Relaxed structures from a DFT study of Au on Mo's site in free-standing monolayer 2H-MoTe2

They can include metastable forms and reference structures, such as a clean host or a free molecule. Learned potentials proposed many of the starting structures, and made any amorphous part.

A slab (AuMo35Te72, charge -1, net moment 6 μB), relaxed in r2SCAN+rVV10:
108
Lattice="21.2375 0 0 -10.6187 18.3922 0 0 0 20" pbc="T T F"
Te -0.092 2.321 8.088
Te 1.772 5.199 8.147
Te -1.799 5.262 8.1
Te -6.96 14.202 8.1
Te -8.655 17.151 8.089
Te -5.231 17.326 8.147
Te 3.516 2.03 8.181
Te 7.083 2.037 8.184
Te 10.623 2.043 8.197
Te 14.164 2.026 8.221
Te 5.306 5.114 8.184
Te 8.85 5.108 8.198
Te 12.393 5.102 8.213
Te 15.929 5.113 8.209
Te -3.546 8.208 8.198
Te 0.007 8.225 8.196
Te 3.548 8.2 8.188
Te 7.082 8.176 8.196
Te 10.616 8.179 8.213
Te 14.156 8.172 8.2
Te -5.283 11.216 8.198
Te -1.751 11.25 8.189
Te 5.308 11.239 8.215
Te 12.394 11.237 8.209
Te 1.775 11.255 8.195
Te 8.837 11.252 8.22
Te -3.491 14.284 8.196
Te 0.016 14.301 8.195
Te 3.533 14.301 8.234
Te 7.018 14.291 8.166
Te 5.268 17.323 8.166
Te -1.743 17.363 8.188
Te 1.77 17.369 8.216
Te 17.713 2.005 8.28
Te 10.593 14.335 8.278
Te 8.946 17.425 8.522
Au 0.605 0.351 9.832
Mo 1.746 3.19 9.935
Mo -6.984 18.308 9.935
Mo 10.614 0.006 9.997
Mo 5.304 3.061 9.96
Mo 8.847 3.059 9.986
Mo 12.382 3.051 10.002
Mo 15.905 3.084 10.008
Mo -1.823 3.353 9.965
Mo 7.074 6.13 9.986
Mo 10.615 6.127 9.996
Mo 14.163 6.141 10
Mo -3.531 6.175 9.993
Mo -0.018 6.176 9.973
Mo 3.536 6.159 9.975
Mo -1.769 9.226 9.993
Mo 1.783 9.222 9.991
Mo 5.313 9.187 9.996
Mo 8.834 9.196 10.002
Mo 12.401 9.193 10
Mo 15.925 9.193 9.998
Mo -7.036 12.246 9.993
Mo -3.513 12.246 9.993
Mo 3.528 12.245 10.008
Mo 10.624 12.23 10.007
Mo 0.006 12.264 9.998
Mo 7.053 12.278 10.017
Mo -8.627 15.135 9.964
Mo -5.279 15.288 9.973
Mo -1.74 15.324 9.991
Mo 1.751 15.324 10.009
Mo 5.301 15.321 10.035
Mo -3.517 18.374 9.975
Mo 3.542 18.359 10.017
Mo 8.663 15.191 10.06
Mo 6.869 18.297 10.061
Te 3.493 2.016 11.703
Te 17.735 2.055 11.742
Te -0.082 2.201 11.731
Te 10.648 14.329 11.742
Te -8.758 17.221 11.727
Te 7.059 2.036 11.764
Te 10.607 2.046 11.793
Te 14.159 2.038 11.797
Te 5.294 5.094 11.763
Te 8.84 5.102 11.781
Te 12.389 5.106 11.786
Te 15.935 5.124 11.792
Te 1.765 5.153 11.776
Te -3.539 8.203 11.793
Te 0.009 8.206 11.775
Te 3.54 8.177 11.787
Te 7.076 8.161 11.793
Te 10.617 8.174 11.786
Te 14.158 8.173 11.8
Te -5.284 11.224 11.793
Te -1.756 11.247 11.8
Te 1.765 11.24 11.803
Te 5.299 11.218 11.799
Te 8.845 11.241 11.797
Te 12.406 11.236 11.792
Te -3.507 14.296 11.775
Te -0.002 14.299 11.804
Te 3.51 14.287 11.801
Te -5.274 17.343 11.776
Te 8.748 17.31 11.795
Te -1.766 17.368 11.787
Te 1.747 17.37 11.8
Te -1.776 5.237 11.853
Te -6.972 14.235 11.853
Te 6.992 14.249 11.911
Te 5.218 17.321 11.912

A slab (AuMo35Te72, charge -1, net moment 2 μB), relaxed in HSE06:
108
Lattice="21.0747 0 0 -10.5374 18.2512 0 0 0 20" pbc="T T F"
Te -1.757 5.184 8.13
Te -6.927 14.131 8.131
Te 3.529 2.036 8.231
Te 7.042 2.022 8.217
Te 10.545 2.029 8.21
Te 14.049 2.01 8.229
Te -0.032 2.223 8.221
Te 5.269 5.09 8.217
Te 8.786 5.073 8.218
Te 12.302 5.067 8.223
Te 15.816 5.077 8.225
Te 1.767 5.178 8.152
Te -3.518 8.134 8.214
Te 3.52 8.144 8.206
Te 7.028 8.118 8.209
Te 10.539 8.118 8.223
Te 14.049 8.109 8.208
Te 0.002 8.152 8.224
Te -5.252 11.135 8.215
Te 5.249 11.144 8.214
Te -1.748 11.16 8.202
Te 1.747 11.164 8.206
Te 8.764 11.16 8.229
Te 12.303 11.155 8.223
Te -3.479 14.18 8.224
Te 0.002 14.185 8.205
Te 3.485 14.181 8.232
Te 6.937 14.152 8.159
Te -8.627 17.101 8.212
Te -5.174 17.198 8.162
Te -1.727 17.229 8.206
Te 1.737 17.227 8.214
Te 5.19 17.185 8.162
Te 17.564 2.009 8.265
Te 10.518 14.203 8.264
Te 8.75 17.218 8.411
Mo 10.537 0.004 10.003
Au 0.652 0.361 9.957
Mo 8.796 3.038 9.999
Mo 12.29 3.032 10.004
Mo 5.293 3.058 9.99
Mo 15.787 3.055 10.006
Mo -1.824 3.294 9.994
Mo 1.815 3.256 9.984
Mo -3.485 6.116 10.002
Mo -0.002 6.114 9.996
Mo 3.499 6.134 9.996
Mo 7.029 6.099 9.999
Mo 10.542 6.086 10.002
Mo 14.058 6.097 10.004
Mo 5.273 9.126 10.003
Mo 8.77 9.126 10.004
Mo 12.31 9.125 10.004
Mo 15.799 9.12 10.003
Mo -1.765 9.155 10.002
Mo 1.769 9.156 10.001
Mo -3.493 12.148 10.002
Mo 3.491 12.148 10.007
Mo 10.54 12.14 10.006
Mo -6.987 12.17 10.001
Mo -0.004 12.167 10.004
Mo 6.975 12.169 10.009
Mo -8.599 15.021 9.994
Mo 8.601 15.059 10.019
Mo -5.248 15.194 9.995
Mo -1.726 15.208 10.001
Mo 1.726 15.203 10.007
Mo 5.243 15.195 10.014
Mo -6.84 18.193 9.982
Mo -3.478 18.219 9.996
Mo 3.488 18.206 10.009
Mo 6.814 18.172 10.019
Te 3.523 2.032 11.738
Te 17.571 2.023 11.748
Te -0.028 2.187 11.728
Te 10.534 14.201 11.749
Te -8.655 17.121 11.739
Te 8.711 17.195 11.663
Te 7.034 2.023 11.773
Te 10.539 2.03 11.795
Te 14.048 2.013 11.784
Te 5.266 5.083 11.773
Te 8.783 5.071 11.782
Te 12.301 5.068 11.784
Te 15.817 5.08 11.783
Te 1.766 5.164 11.831
Te -3.516 8.133 11.791
Te 0.003 8.146 11.775
Te 3.518 8.137 11.794
Te 7.027 8.113 11.795
Te 10.539 8.117 11.783
Te 14.05 8.11 11.799
Te -5.252 11.137 11.79
Te 5.247 11.138 11.798
Te -1.75 11.159 11.803
Te 1.744 11.159 11.802
Te 8.767 11.157 11.784
Te 12.307 11.154 11.784
Te -3.484 14.184 11.775
Te -0.003 14.185 11.803
Te 3.479 14.178 11.787
Te -5.188 17.204 11.821
Te -1.734 17.231 11.795
Te 1.731 17.228 11.799
Te -1.75 5.178 11.864
Te -6.929 14.139 11.863
Te 6.932 14.141 11.87
Te 5.178 17.186 11.867

A slab (AuMo35Te72, charge -1, net moment 2 μB), relaxed in HSE06:
108
Lattice="21.0747 0 0 -10.5374 18.2512 0 0 0 20" pbc="T T F"
Te 8.572 17.11 8.003
Te 6.944 14.128 8.137
Te 5.15 17.186 8.109
Te 14.053 2.017 8.235
Te 15.83 5.08 8.247
Te -1.734 5.175 8.204
Te 10.541 8.105 8.246
Te 14.054 8.106 8.232
Te -5.251 11.145 8.245
Te 1.738 11.149 8.241
Te 5.241 11.125 8.223
Te 8.767 11.141 8.232
Te -1.754 11.161 8.242
Te -6.945 14.166 8.217
Te -0.018 14.19 8.239
Te 3.468 14.168 8.223
Te 10.573 14.18 8.246
Te 1.721 17.232 8.24
Te 7.004 2.026 8.312
Te 10.527 2.03 8.253
Te 17.625 2.031 8.295
Te 1.753 5.101 8.303
Te 5.254 5.052 8.308
Te 8.773 5.061 8.271
Te 12.302 5.064 8.255
Te -3.51 8.132 8.255
Te 0.008 8.133 8.282
Te 3.51 8.11 8.267
Te 7.019 8.094 8.254
Te 12.319 11.148 8.251
Te -3.505 14.2 8.288
Te -5.262 17.229 8.298
Te -1.766 17.241 8.27
Te 3.478 2.01 8.412
Te -0.05 2.077 8.474
Te -8.803 17.17 8.478
Mo 8.661 15.092 9.921
Mo 6.845 18.116 9.914
Mo 10.531 0.007 10.044
Mo 12.297 3.024 10.03
Mo 15.79 3.05 10.015
Mo -3.486 6.112 10.045
Mo 10.542 6.082 10.037
Mo 14.069 6.092 10.029
Mo 5.268 9.126 10.039
Mo 8.776 9.118 10.026
Mo 12.31 9.112 10.027
Mo 15.795 9.125 10.031
Mo -1.759 9.159 10.046
Mo -3.498 12.148 10.045
Mo 3.496 12.148 10.018
Mo 10.533 12.135 10.01
Mo -6.979 12.168 10.04
Mo -0.008 12.172 10.037
Mo 6.976 12.15 10.005
Mo 1.731 15.198 10.021
Mo 5.239 15.206 9.969
Mo 3.501 18.218 10.011
Mo 5.279 3.049 10.123
Mo 8.794 3.037 10.064
Mo -1.796 3.324 10.106
Mo -0.012 6.127 10.091
Mo 3.508 6.121 10.086
Mo 7.024 6.086 10.062
Mo 1.766 9.151 10.052
Mo -8.637 15.011 10.092
Mo -5.259 15.201 10.088
Mo -1.733 15.21 10.053
Mo -3.499 18.228 10.086
Mo 1.774 3.203 10.187
Mo -6.906 18.181 10.179
Au 0.608 0.365 10.373
Te 8.893 17.295 11.495
Te 17.576 1.941 11.722
Te 10.56 2.027 11.839
Te 14.065 2.004 11.803
Te 8.798 5.077 11.837
Te 12.31 5.062 11.809
Te 15.816 5.059 11.811
Te -3.527 8.143 11.823
Te 7.033 8.127 11.829
Te 10.542 8.117 11.813
Te 14.049 8.105 11.824
Te 0 8.177 11.844
Te -5.253 11.129 11.83
Te 12.293 11.149 11.8
Te -1.748 11.166 11.842
Te 1.756 11.178 11.83
Te 5.258 11.16 11.817
Te 8.761 11.158 11.794
Te -3.475 14.171 11.836
Te 0.015 14.19 11.835
Te 3.511 14.191 11.782
Te 6.983 14.19 11.791
Te 10.47 14.185 11.765
Te 1.76 17.226 11.81
Te 5.245 17.186 11.824
Te 3.537 2.037 11.922
Te 7.058 2.023 11.87
Te 5.28 5.101 11.872
Te 1.773 5.216 11.937
Te 3.526 8.16 11.851
Te -6.936 14.104 11.932
Te -5.161 17.188 11.937
Te -1.719 17.228 11.852
Te -0.058 2.346 11.997
Te -1.785 5.229 11.959
Te -8.573 17.021 11.99

A slab (AuMo35Te72, charge -1, net moment 4 μB), relaxed in HSE06:
108
Lattice="21.0747 0 0 -10.5374 18.2512 0 0 0 20" pbc="T T F"
Te -0.065 2.329 8.003
Te -1.787 5.226 8.032
Te -6.905 14.091 8.032
Te -8.554 17.03 8.003
Te 3.538 2.042 8.072
Te 7.062 2.025 8.122
Te 5.285 5.103 8.122
Te 1.77 5.205 8.055
Te 3.525 8.153 8.14
Te -1.746 11.159 8.148
Te -5.145 17.181 8.055
Te -1.714 17.228 8.14
Te 10.561 2.029 8.161
Te 14.061 2.003 8.196
Te 8.801 5.081 8.155
Te 12.31 5.066 8.187
Te 15.812 5.059 8.189
Te -3.528 8.14 8.169
Te 7.038 8.132 8.161
Te 10.542 8.127 8.186
Te 14.046 8.109 8.168
Te -0.001 8.171 8.15
Te -5.253 11.126 8.169
Te 1.754 11.172 8.161
Te 5.257 11.16 8.187
Te 8.766 11.176 8.196
Te 12.287 11.164 8.189
Te -3.462 14.166 8.151
Te 0.014 14.185 8.161
Te 3.496 14.186 8.209
Te 6.957 14.188 8.189
Te 1.756 17.224 8.187
Te 5.229 17.182 8.189
Te 17.568 1.937 8.28
Te 10.461 14.246 8.28
Te 8.847 17.276 8.502
Au 0.596 0.344 9.625
Mo 1.769 3.199 9.811
Mo -6.884 18.185 9.811
Mo 8.792 3.042 9.931
Mo 5.284 3.051 9.87
Mo -1.802 3.33 9.89
Mo -3.484 6.113 9.95
Mo -0.01 6.119 9.902
Mo 3.506 6.114 9.906
Mo 7.031 6.093 9.931
Mo 1.768 9.146 9.94
Mo -1.762 9.155 9.947
Mo -3.491 12.148 9.947
Mo -8.554 15.025 9.89
Mo -5.243 15.183 9.902
Mo -1.733 15.209 9.94
Mo -3.489 18.231 9.906
Mo 10.528 0.004 9.953
Mo 12.297 3.029 9.968
Mo 15.782 3.051 9.985
Mo 10.542 6.087 9.957
Mo 14.063 6.1 9.967
Mo 5.268 9.116 9.953
Mo 8.772 9.135 9.968
Mo 12.315 9.129 9.967
Mo 15.795 9.119 9.963
Mo 3.484 12.149 9.977
Mo 10.534 12.142 9.985
Mo -6.985 12.177 9.95
Mo -0.01 12.162 9.956
Mo 6.984 12.157 9.992
Mo 1.726 15.194 9.977
Mo 5.214 15.178 10.034
Mo 3.484 18.221 9.993
Mo 8.569 15.105 10.094
Mo 6.829 18.12 10.094
Te -0.056 2.068 11.516
Te -8.776 17.169 11.516
Te 3.482 2.011 11.581
Te 7.007 2.026 11.683
Te 10.525 2.032 11.741
Te 17.62 2.037 11.706
Te 1.752 5.096 11.692
Te 5.258 5.055 11.683
Te 8.775 5.066 11.724
Te 12.3 5.07 11.743
Te 15.826 5.085 11.748
Te -3.511 8.131 11.741
Te 0.008 8.128 11.708
Te 3.51 8.103 11.726
Te 7.022 8.099 11.741
Te 10.541 8.117 11.743
Te -5.251 11.145 11.741
Te 12.317 11.163 11.748
Te -3.495 14.194 11.708
Te 10.574 14.24 11.705
Te -5.248 17.221 11.692
Te -1.765 17.239 11.726
Te 14.047 2.021 11.768
Te -1.733 5.176 11.794
Te 14.052 8.113 11.765
Te 1.734 11.14 11.754
Te 5.238 11.118 11.762
Te -1.755 11.154 11.752
Te 8.773 11.154 11.768
Te -6.922 14.162 11.795
Te -0.023 14.183 11.754
Te 3.447 14.157 11.784
Te 1.71 17.229 11.762
Te 6.903 14.103 11.889
Te 5.128 17.178 11.889
Te 8.538 17.096 11.997

A slab (AuMo35Te72, charge -1, net moment 6 μB), relaxed in HSE06:
108
Lattice="21.0747 0 0 -10.5374 18.2512 0 0 0 20" pbc="T T F"
Te -0.098 2.312 8.106
Te -1.79 5.232 8.099
Te -6.9 14.084 8.099
Te -8.583 17.01 8.1
Te 3.485 2.012 8.191
Te 7.025 2.019 8.19
Te 10.536 2.027 8.2
Te 14.049 2.009 8.224
Te 5.261 5.075 8.19
Te 8.778 5.068 8.203
Te 12.294 5.062 8.218
Te 15.804 5.077 8.213
Te 1.755 5.165 8.152
Te -3.522 8.148 8.202
Te 3.518 8.139 8.192
Te 7.024 8.111 8.2
Te 10.531 8.115 8.218
Te 14.044 8.108 8.202
Te 0.005 8.165 8.2
Te -5.242 11.127 8.202
Te 12.299 11.148 8.213
Te -1.74 11.163 8.193
Te 1.758 11.168 8.198
Te 5.263 11.15 8.218
Te 8.764 11.162 8.223
Te -3.464 14.173 8.2
Te 0.013 14.19 8.198
Te 3.5 14.188 8.236
Te 6.955 14.177 8.161
Te -5.187 17.189 8.152
Te -1.73 17.229 8.192
Te 1.751 17.234 8.219
Te 5.217 17.186 8.161
Te 17.569 1.994 8.287
Te 10.511 14.219 8.286
Te 8.873 17.291 8.515
Au 0.596 0.34 9.838
Mo 1.726 3.173 9.935
Mo -6.928 18.159 9.934
Mo 10.529 0.007 9.994
Mo 5.26 3.037 9.959
Mo 8.775 3.034 9.984
Mo 12.281 3.025 9.999
Mo 15.772 3.065 10.004
Mo -1.816 3.346 9.963
Mo -3.507 6.134 9.99
Mo -0.02 6.134 9.971
Mo 3.504 6.114 9.973
Mo 7.015 6.083 9.983
Mo 10.529 6.079 9.993
Mo 14.051 6.095 9.997
Mo 5.27 9.115 9.993
Mo 8.76 9.124 9.998
Mo 12.305 9.121 9.997
Mo 15.799 9.122 9.995
Mo -1.758 9.157 9.99
Mo 1.768 9.153 9.988
Mo -6.979 12.147 9.99
Mo 10.54 12.126 10.003
Mo -3.486 12.151 9.99
Mo 0.004 12.17 9.995
Mo 3.497 12.15 10.004
Mo 6.993 12.183 10.011
Mo -8.547 15.006 9.962
Mo 8.582 15.068 10.05
Mo -5.235 15.167 9.971
Mo -1.727 15.206 9.988
Mo 1.733 15.205 10.004
Mo 5.253 15.2 10.028
Mo -3.49 18.23 9.973
Mo 3.509 18.216 10.012
Mo 6.802 18.15 10.051
Te 3.462 1.999 11.691
Te 17.592 2.04 11.724
Te -0.087 2.201 11.724
Te 10.562 14.216 11.723
Te -8.676 17.075 11.726
Te 7.002 2.019 11.754
Te 10.521 2.03 11.784
Te 14.044 2.02 11.786
Te 1.748 5.12 11.768
Te 5.249 5.055 11.754
Te 8.768 5.062 11.771
Te 12.29 5.066 11.775
Te 15.809 5.087 11.781
Te -1.767 5.206 11.85
Te -3.516 8.143 11.783
Te 0.007 8.146 11.766
Te 3.511 8.117 11.778
Te 7.018 8.097 11.784
Te 10.532 8.111 11.775
Te 14.046 8.11 11.791
Te -5.243 11.135 11.783
Te 5.254 11.132 11.788
Te 12.31 11.147 11.781
Te -1.744 11.16 11.79
Te 1.749 11.155 11.794
Te 8.771 11.153 11.786
Te -6.912 14.117 11.849
Te -3.479 14.184 11.766
Te -0.003 14.188 11.794
Te 3.48 14.176 11.789
Te -5.23 17.206 11.767
Te -1.753 17.233 11.778
Te 1.73 17.236 11.788
Te 8.687 17.183 11.768
Te 6.932 14.139 11.901
Te 5.173 17.185 11.901

A slab (AuMo35Te72, charge -1), relaxed in HSE06:
108
Lattice="21.0747 0 0 -10.5374 18.2512 0 0 0 20" pbc="T T F"
Te -1.762 5.214 8.109
Te -6.924 14.136 8.131
Te -5.17 17.19 8.147
Te 5.18 17.173 8.136
Te 3.524 2.037 8.228
Te 7.043 2.018 8.216
Te 10.547 2.028 8.206
Te 14.055 2.008 8.222
Te -0.047 2.241 8.21
Te 5.272 5.085 8.213
Te 8.787 5.071 8.216
Te 12.305 5.065 8.224
Te 15.818 5.075 8.219
Te 1.766 5.178 8.16
Te -3.52 8.142 8.215
Te 3.522 8.14 8.203
Te 7.031 8.114 8.208
Te 10.541 8.117 8.22
Te 14.05 8.11 8.205
Te 0.006 8.16 8.217
Te -5.249 11.139 8.209
Te 5.251 11.139 8.21
Te -1.745 11.162 8.199
Te 1.75 11.163 8.203
Te 8.766 11.158 8.228
Te 12.308 11.155 8.225
Te -3.474 14.178 8.222
Te 0.006 14.186 8.202
Te 3.487 14.175 8.23
Te 6.94 14.151 8.164
Te -8.636 17.113 8.223
Te -1.725 17.229 8.204
Te 1.742 17.228 8.218
Te 17.589 1.991 8.292
Te 10.525 14.198 8.259
Te 8.738 17.207 8.418
Au 0.583 0.365 9.946
Mo 10.538 0.007 10.001
Mo 8.799 3.036 9.997
Mo 12.295 3.024 10.002
Mo 5.293 3.055 9.988
Mo 15.783 3.057 10.003
Mo 1.795 3.234 9.978
Mo -1.799 3.345 9.988
Mo -3.486 6.116 9.998
Mo -0.012 6.128 9.991
Mo 3.503 6.128 9.993
Mo 7.029 6.094 9.997
Mo 10.543 6.085 10
Mo 14.066 6.097 10.001
Mo 5.273 9.122 10.001
Mo 8.773 9.123 10.002
Mo 12.311 9.12 10.001
Mo 15.796 9.127 10.001
Mo -1.758 9.159 9.999
Mo 1.771 9.154 9.999
Mo -3.49 12.145 10
Mo 3.495 12.142 10.005
Mo 10.541 12.141 10.004
Mo -6.977 12.172 10
Mo -0.001 12.168 10.001
Mo 6.972 12.162 10.007
Mo -8.599 15.026 9.991
Mo 8.614 15.045 10.021
Mo -5.241 15.193 9.993
Mo -1.721 15.207 9.999
Mo 1.731 15.198 10.005
Mo 5.237 15.199 10.013
Mo 6.774 18.126 10.019
Mo -6.809 18.189 9.98
Mo -3.479 18.215 9.994
Mo 3.504 18.209 10.007
Te 3.516 2.033 11.734
Te 17.598 2.008 11.714
Te -0.048 2.197 11.727
Te -8.672 17.138 11.714
Te 8.685 17.175 11.676
Te 7.034 2.019 11.77
Te 10.542 2.03 11.794
Te 14.055 2.013 11.785
Te 5.268 5.078 11.772
Te 8.784 5.069 11.78
Te 12.304 5.066 11.778
Te 15.821 5.078 11.782
Te 1.762 5.16 11.815
Te -3.517 8.139 11.784
Te 3.519 8.132 11.792
Te 7.029 8.109 11.792
Te 10.541 8.115 11.783
Te 14.051 8.11 11.798
Te 0.007 8.153 11.776
Te -5.249 11.141 11.791
Te 5.248 11.132 11.798
Te -1.747 11.16 11.801
Te 1.747 11.158 11.8
Te 8.769 11.155 11.781
Te 12.312 11.154 11.779
Te -3.48 14.182 11.773
Te 0 14.185 11.802
Te 3.48 14.171 11.786
Te 10.543 14.196 11.751
Te -5.185 17.197 11.832
Te -1.732 17.231 11.792
Te 1.735 17.229 11.791
Te -1.755 5.205 11.876
Te -6.927 14.146 11.858
Te 6.933 14.137 11.864
Te 5.167 17.174 11.891

A slab (AuMo35Te72, charge -2, net moment 1 μB), relaxed in r2SCAN+rVV10:
108
Lattice="21.2375 0 0 -10.6187 18.3922 0 0 0 20" pbc="T T F"
Te -0.042 2.331 8.006
Te -8.621 17.19 8.007
Te 7.115 2.037 8.147
Te 3.576 2.064 8.094
Te 5.321 5.143 8.147
Te -1.788 5.228 8.066
Te 1.79 5.237 8.069
Te -6.986 14.23 8.067
Te -5.188 17.324 8.07
Te 10.643 2.039 8.178
Te 14.169 2.017 8.204
Te 17.697 1.967 8.239
Te 8.865 5.118 8.173
Te 12.403 5.105 8.192
Te 15.939 5.098 8.194
Te -3.549 8.197 8.175
Te 0 8.223 8.17
Te 3.55 8.219 8.157
Te 7.087 8.197 8.177
Te 10.623 8.189 8.192
Te 14.158 8.174 8.179
Te -5.294 11.22 8.175
Te -1.761 11.245 8.163
Te 5.291 11.248 8.189
Te 1.766 11.258 8.176
Te 8.831 11.262 8.204
Te 12.385 11.255 8.194
Te -3.498 14.281 8.17
Te 0.013 14.293 8.176
Te 3.527 14.298 8.218
Te 7.021 14.298 8.2
Te 10.553 14.342 8.239
Te 5.275 17.324 8.2
Te -1.726 17.357 8.158
Te 1.768 17.351 8.189
Te 8.934 17.419 8.511
Au 0.684 0.395 9.658
Mo 1.817 3.237 9.842
Mo -6.908 18.347 9.842
Mo 5.328 3.076 9.902
Mo -1.839 3.292 9.911
Mo -0.002 6.15 9.925
Mo 3.526 6.173 9.934
Mo -8.688 15.153 9.912
Mo -5.294 15.316 9.926
Mo -3.51 18.36 9.935
Mo 8.864 3.063 9.955
Mo 12.395 3.057 9.982
Mo 15.923 3.062 9.989
Mo 7.085 6.145 9.955
Mo 10.627 6.136 9.974
Mo 14.171 6.142 9.978
Mo -3.507 6.16 9.964
Mo -1.778 9.222 9.965
Mo 1.78 9.22 9.963
Mo 5.305 9.201 9.974
Mo 8.845 9.206 9.982
Mo 12.405 9.201 9.978
Mo 15.925 9.194 9.975
Mo -3.522 12.241 9.966
Mo 3.515 12.244 9.994
Mo -7.038 12.275 9.965
Mo -0.009 12.256 9.977
Mo 7.027 12.251 9.999
Mo 10.613 12.258 9.989
Mo -1.745 15.324 9.963
Mo 1.743 15.314 9.994
Mo 5.272 15.305 10.037
Mo 0.002 18.386 9.974
Mo 3.505 18.352 10
Mo 8.697 15.237 10.069
Mo 6.926 18.304 10.069
Te -0.046 2.074 11.548
Te -8.849 17.316 11.55
Te 3.521 2.033 11.625
Te 7.067 2.038 11.714
Te 17.742 2.047 11.741
Te 1.77 5.135 11.732
Te 5.298 5.101 11.714
Te 8.846 5.107 11.75
Te 0.005 8.183 11.732
Te -3.53 14.305 11.733
Te 10.643 14.34 11.741
Te -5.287 17.358 11.733
Te 10.616 2.044 11.764
Te 14.164 2.031 11.778
Te 12.399 5.11 11.765
Te 15.951 5.115 11.759
Te -1.748 5.186 11.797
Te -3.538 8.188 11.764
Te 3.537 8.176 11.758
Te 7.078 8.171 11.764
Te 10.624 8.183 11.765
Te 14.162 8.176 11.777
Te -5.296 11.234 11.765
Te -1.771 11.239 11.777
Te 1.75 11.231 11.781
Te 5.281 11.219 11.791
Te 8.841 11.25 11.778
Te 12.406 11.256 11.759
Te -7.002 14.285 11.798
Te -0.017 14.292 11.781
Te 3.493 14.278 11.799
Te -1.77 17.367 11.758
Te 1.738 17.357 11.792
Te 6.997 14.246 11.874
Te 5.217 17.328 11.875
Te 8.642 17.249 11.994

A slab (AuMo35Te72, charge -2, net moment 1 μB), relaxed in r2SCAN+rVV10:
108
Lattice="21.2375 0 0 -10.6187 18.3922 0 0 0 20" pbc="T T F"
Te -0.05 2.302 8.03
Te -6.954 14.213 8.039
Te -8.607 17.189 8.002
Te 7.115 2.039 8.142
Te 3.573 2.064 8.094
Te 5.321 5.144 8.147
Te -1.79 5.219 8.081
Te 1.783 5.229 8.069
Te -5.178 17.319 8.07
Te 10.643 2.042 8.178
Te 14.167 2.021 8.208
Te 17.685 1.975 8.243
Te 8.865 5.122 8.17
Te 12.402 5.109 8.191
Te 15.938 5.102 8.204
Te -3.546 8.197 8.173
Te 0 8.219 8.173
Te 3.549 8.215 8.156
Te 7.089 8.2 8.173
Te 10.623 8.196 8.194
Te 14.157 8.177 8.178
Te -5.289 11.215 8.177
Te -1.755 11.242 8.161
Te 5.294 11.248 8.194
Te 1.769 11.255 8.174
Te 8.834 11.274 8.197
Te 12.383 11.264 8.187
Te -3.482 14.276 8.161
Te 0.019 14.291 8.175
Te 3.523 14.3 8.217
Te 7.001 14.293 8.176
Te 5.281 17.329 8.217
Te -1.72 17.358 8.152
Te 1.77 17.353 8.186
Te 10.549 14.387 8.266
Te 8.904 17.409 8.496
Au 0.665 0.352 9.668
Mo 1.818 3.237 9.85
Mo -6.902 18.347 9.838
Mo 5.329 3.075 9.9
Mo -1.848 3.277 9.923
Mo -0.001 6.149 9.93
Mo 3.522 6.169 9.933
Mo -8.619 15.16 9.894
Mo -5.279 15.297 9.918
Mo -3.5 18.362 9.929
Mo 8.862 3.067 9.952
Mo 12.393 3.064 9.983
Mo 15.92 3.065 9.998
Mo 7.087 6.149 9.952
Mo 10.626 6.139 9.973
Mo 14.163 6.15 9.981
Mo -3.506 6.169 9.97
Mo -1.78 9.222 9.967
Mo 1.782 9.219 9.963
Mo 5.307 9.195 9.972
Mo 8.842 9.217 9.979
Mo 12.408 9.214 9.976
Mo 15.928 9.19 9.976
Mo -3.512 12.243 9.962
Mo 3.512 12.248 9.993
Mo -7.04 12.28 9.958
Mo -0.005 12.253 9.976
Mo 7.036 12.262 9.999
Mo 10.616 12.265 9.983
Mo -1.74 15.324 9.959
Mo 1.743 15.318 9.994
Mo 5.271 15.291 10.039
Mo 0.004 18.385 9.972
Mo 3.495 18.354 10.003
Mo 8.623 15.251 10.065
Mo 6.922 18.335 10.086
Te -0.048 2.053 11.549
Te 3.525 2.028 11.627
Te -8.821 17.303 11.554
Te 7.068 2.038 11.712
Te 1.769 5.133 11.739
Te 5.299 5.102 11.71
Te 8.845 5.11 11.749
Te 0.005 8.183 11.734
Te -3.519 14.302 11.733
Te 10.641 14.393 11.694
Te -5.275 17.351 11.721
Te 10.613 2.046 11.761
Te 14.156 2.035 11.782
Te 17.727 2.062 11.766
Te 12.394 5.115 11.768
Te 15.947 5.126 11.761
Te -1.748 5.184 11.798
Te -3.536 8.193 11.771
Te 3.538 8.173 11.756
Te 7.081 8.175 11.763
Te 10.624 8.191 11.759
Te 14.159 8.184 11.779
Te -5.294 11.236 11.757
Te -1.767 11.239 11.777
Te 1.752 11.23 11.782
Te 5.284 11.218 11.784
Te 8.848 11.262 11.777
Te 12.404 11.27 11.759
Te -6.982 14.279 11.807
Te -0.015 14.29 11.778
Te 3.487 14.278 11.802
Te -1.766 17.367 11.755
Te 1.734 17.358 11.795
Te 6.978 14.237 11.896
Te 5.207 17.328 11.872
Te 8.623 17.255 11.998
